Relaxed structures from a DFT study of a free-standing (010) film of 6 cation layers cut from antipolar orthorhombic (Pbca) HfO2; indexed on a 10.0 × 5.2 × 5.0 Å cell, at +1.5% biaxial strain, bare

They can include metastable forms, forms that only their symmetry keeps from distorting, and reference structures, such as a clean host or a free molecule. Many lattices were held, and may come from another functional. Learned potentials proposed many of the starting structures, and made any amorphous part.

A bulk crystal (HfO2), relaxed in r2SCAN+rVV10 with the lattice of the film's plane held:
{"group": "Pbca", "cell": {"a": 5.117, "b": 10.126, "c": 5.162}, "sites": [["Hf", "8c", 0.246, 0.1158, 0.5345], ["O", "8c", 0.002, 0.0218, 0.2394], ["O", "8c", 0.1216, 0.7112, 0.8726]]}

A film (24 Hf and 48 O atoms), relaxed in r2SCAN+rVV10:
72
Lattice="5.1172 0 0 0 10.1261 0 0 0 29" pbc="T T F"
O 2.461 4.907 7.015
O 0.085 9.97 7.015
O 2.409 2.156 7.088
O 0.138 7.22 7.087
Hf 1.205 1.016 8.088
Hf 1.341 6.078 8.088
Hf 3.279 3.526 8.183
Hf 4.384 8.588 8.183
O 4.751 2.164 8.744
O 2.913 7.227 8.743
O 5.002 4.866 9.151
O 2.661 9.929 9.151
O 2.433 4.879 9.569
O 0.113 9.942 9.569
O 2.206 2.375 9.742
O 0.34 7.438 9.742
Hf 3.853 1.138 10.386
Hf 3.81 6.201 10.387
Hf 1.175 3.878 10.835
Hf 1.37 8.941 10.835
O 4.494 2.898 11.31
O 3.169 7.961 11.31
O 0.016 0.211 11.933
O 2.576 0.244 11.92
O 2.529 5.274 11.932
O 5.086 5.308 11.92
O 1.919 2.888 12.502
O 0.626 7.951 12.502
Hf 3.793 3.887 13.021
Hf 3.87 8.95 13.021
Hf 1.245 1.163 13.39
Hf 1.301 6.227 13.39
O 4.484 2.142 13.883
O 3.179 7.204 13.883
O 0.003 4.826 14.407
O 2.542 9.889 14.407
O 2.562 4.826 14.593
O 5.101 9.889 14.593
O 1.926 2.141 15.117
O 0.62 7.204 15.117
Hf 3.803 1.163 15.61
Hf 3.859 6.226 15.61
Hf 1.234 3.887 15.979
Hf 1.311 8.95 15.979
O 4.478 2.888 16.498
O 3.185 7.951 16.498
O 0.017 0.244 17.08
O 2.575 0.211 17.067
O 2.528 5.307 17.08
O 5.088 5.274 17.068
O 1.935 2.898 17.69
O 0.61 7.961 17.69
Hf 3.734 3.878 18.165
Hf 3.928 8.941 18.165
Hf 1.294 1.137 18.614
Hf 1.251 6.2 18.613
O 4.764 2.374 19.258
O 2.898 7.438 19.258
O 4.991 4.879 19.431
O 2.671 9.942 19.431
O 2.443 4.866 19.849
O 0.102 9.929 19.849
O 2.192 2.164 20.257
O 0.354 7.227 20.256
Hf 0.72 3.526 20.817
Hf 1.825 8.588 20.816
Hf 3.763 1.015 20.912
Hf 3.899 6.078 20.912
O 4.967 2.156 21.912
O 2.696 7.22 21.913
O 5.019 4.907 21.985
O 2.643 9.97 21.985

A film (24 Hf and 48 O atoms), relaxed in r2SCAN+rVV10:
72
Lattice="5.1172 0 0 0 10.1261 0 0 0 29" pbc="T T F"
O 2.477 4.902 7.008
O 0.104 9.965 7.008
O 2.428 2.151 7.083
O 0.156 7.215 7.083
Hf 1.225 1.01 8.083
Hf 1.359 6.073 8.084
Hf 3.298 3.521 8.177
Hf 4.403 8.585 8.178
O 4.77 2.16 8.737
O 2.931 7.223 8.738
O 5.022 4.864 9.151
O 2.679 9.926 9.15
O 2.453 4.873 9.56
O 0.131 9.936 9.56
O 2.225 2.371 9.738
O 0.359 7.434 9.738
Hf 3.878 1.137 10.382
Hf 3.823 6.2 10.382
Hf 1.195 3.875 10.83
Hf 1.388 8.939 10.83
O 4.513 2.897 11.304
O 3.187 7.96 11.304
O 0.046 0.217 11.919
O 2.604 0.237 11.928
O 2.538 5.28 11.919
O 5.097 5.3 11.928
O 1.947 2.886 12.495
O 0.636 7.949 12.496
Hf 3.81 3.891 13.02
Hf 3.89 8.954 13.02
Hf 1.281 1.159 13.387
Hf 1.302 6.222 13.388
O 4.531 2.149 13.881
O 3.169 7.212 13.881
O 0.008 4.844 14.435
O 2.574 9.907 14.435
O 2.567 4.82 14.539
O 0.014 9.883 14.54
O 1.972 2.146 15.127
O 0.611 7.208 15.127
Hf 3.873 1.177 15.604
Hf 3.826 6.239 15.604
Hf 1.269 3.881 15.964
Hf 1.312 8.944 15.964
O 4.523 2.922 16.466
O 3.176 7.985 16.466
O 0.096 0.261 16.983
O 2.485 5.324 16.983
O 2.646 0.205 17.165
O 5.052 5.269 17.165
O 2.026 2.911 17.693
O 0.556 7.974 17.693
Hf 3.822 3.893 18.216
Hf 3.877 8.956 18.215
Hf 1.421 1.163 18.566
Hf 1.16 6.226 18.566
O 4.789 2.264 19.099
O 2.909 7.327 19.099
O 2.47 4.891 19.506
O 0.111 9.954 19.506
O 5.021 4.888 19.733
O 2.677 9.951 19.733
O 2.276 2.162 20.368
O 0.305 7.225 20.368
Hf 4.19 1.232 20.822
Hf 3.508 6.295 20.822
Hf 1.294 3.814 20.963
Hf 1.287 8.877 20.963
O 4.895 2.806 21.755
O 2.803 7.869 21.755
O 2.432 5.016 21.992
O 0.149 10.08 21.992

A film (24 Hf and 48 O atoms), relaxed in r2SCAN+rVV10:
72
Lattice="5.1172 0 0 0 10.1261 0 0 0 29.5" pbc="T T F"
O 1.729 6.936 7.018
O 1.653 9.848 7.144
O 4.557 4.682 7.176
O 2.11 2.632 7.365
Hf 2.566 8.36 8.024
Hf 0.537 5.923 8.184
Hf 3.445 3.593 8.362
Hf 1.346 1.157 8.452
O 4.181 7.246 8.695
O 4.674 2.095 8.898
O 2.112 4.946 9.308
O 2.691 9.952 9.525
O 1.65 7.455 9.678
O 4.714 4.893 9.841
O 0.204 9.979 9.773
O 2.24 2.371 10.049
Hf 3.354 6.328 10.452
Hf 3.948 1.074 10.662
Hf 1.117 3.893 11.03
Hf 1.426 9.052 11.094
O 3.358 8.027 11.528
O 4.571 2.816 11.567
O 2.451 5.271 11.962
O 0.063 0.213 12.217
O 2.636 0.236 12.2
O 5.074 5.208 12.356
O 1.959 2.894 12.722
O 0.707 7.912 12.676
Hf 3.801 3.849 13.264
Hf 3.951 8.92 13.3
Hf 1.313 1.187 13.639
Hf 1.247 6.176 13.657
O 4.565 2.165 14.146
O 3.179 7.2 14.138
O 2.522 4.81 14.689
O 2.621 9.895 14.666
O 5.08 4.81 14.812
O 0.063 9.895 14.834
O 2.006 2.165 15.354
O 0.62 7.199 15.363
Hf 3.805 6.176 15.844
Hf 3.872 1.187 15.861
Hf 1.242 3.849 16.237
Hf 1.393 8.92 16.2
O 4.518 2.894 16.778
O 3.266 7.912 16.824
O 2.515 5.208 17.144
O 0.077 0.236 17.3
O 2.621 0.213 17.284
O 5.009 5.271 17.538
O 2.012 2.816 17.934
O 0.799 8.027 17.972
Hf 3.985 9.053 18.406
Hf 3.676 3.893 18.47
Hf 1.39 1.074 18.839
Hf 0.795 6.328 19.048
O 4.798 2.371 19.451
O 2.156 4.893 19.66
O 2.763 9.979 19.728
O 4.209 7.455 19.822
O 0.133 9.952 19.975
O 4.671 4.946 20.192
O 2.116 2.095 20.602
O 1.623 7.246 20.805
Hf 3.906 1.157 21.048
Hf 0.887 3.594 21.138
Hf 3.096 5.923 21.316
Hf 0.008 8.361 21.476
O 4.67 2.633 22.135
O 1.999 4.682 22.324
O 4.214 9.849 22.356
O 4.287 6.936 22.482

A film (24 Hf and 48 O atoms), relaxed in r2SCAN+rVV10:
72
Lattice="5.1172 0 0 0 10.1261 0 0 0 29.2" pbc="T T F"
O 0.801 1.873 6.999
O 0.888 4.779 7.13
O 3.105 9.755 7.141
O 0.448 7.704 7.347
Hf 5.087 3.294 8.016
Hf 1.998 0.859 8.158
Hf 4.214 8.666 8.328
Hf 1.205 6.221 8.428
O 3.471 2.175 8.69
O 2.999 7.161 8.875
O 0.42 10.016 9.295
O 4.977 4.897 9.504
O 0.888 2.389 9.662
O 2.352 4.921 9.744
O 2.945 9.931 9.789
O 0.321 7.437 10.034
Hf 4.276 1.256 10.453
Hf 3.727 6.143 10.639
Hf 1.439 8.962 10.995
Hf 1.13 3.996 11.064
O 4.308 2.983 11.488
O 3.108 7.895 11.549
O 0.116 0.207 11.949
O 2.504 5.283 12.189
O 5.05 5.317 12.174
O 2.635 0.209 12.262
O 1.849 2.864 12.64
O 0.622 7.991 12.723
Hf 3.872 8.937 13.222
Hf 3.743 3.864 13.269
Hf 1.308 1.13 13.598
Hf 1.272 6.27 13.613
O 4.488 2.118 14.054
O 3.156 7.23 14.117
O 5.095 4.831 14.632
O 0.02 9.899 14.748
O 2.58 9.869 14.696
O 2.534 4.843 14.809
O 1.963 2.164 15.283
O 0.598 7.216 15.346
Hf 3.828 1.15 15.804
Hf 3.847 6.225 15.83
Hf 1.225 3.891 16.189
Hf 1.329 8.951 16.193
O 4.482 2.887 16.698
O 3.18 7.945 16.734
O 0.036 0.231 17.263
O 2.596 0.228 17.295
O 2.524 5.304 17.296
O 5.084 5.274 17.283
O 1.934 2.894 17.887
O 0.618 7.962 17.918
Hf 3.735 3.871 18.372
Hf 3.936 8.943 18.385
Hf 1.306 1.132 18.822
Hf 1.253 6.202 18.83
O 4.771 2.372 19.458
O 2.909 7.431 19.481
O 4.989 4.877 19.642
O 2.669 9.929 19.651
O 0.1 9.928 20.048
O 2.443 4.859 20.065
O 2.201 2.162 20.454
O 0.362 7.221 20.483
Hf 0.727 3.524 21.02
Hf 1.834 8.579 21.04
Hf 3.768 1.011 21.119
Hf 3.903 6.072 21.127
O 4.981 2.147 22.113
O 2.709 7.216 22.136
O 5.024 4.896 22.196
O 2.651 9.97 22.201
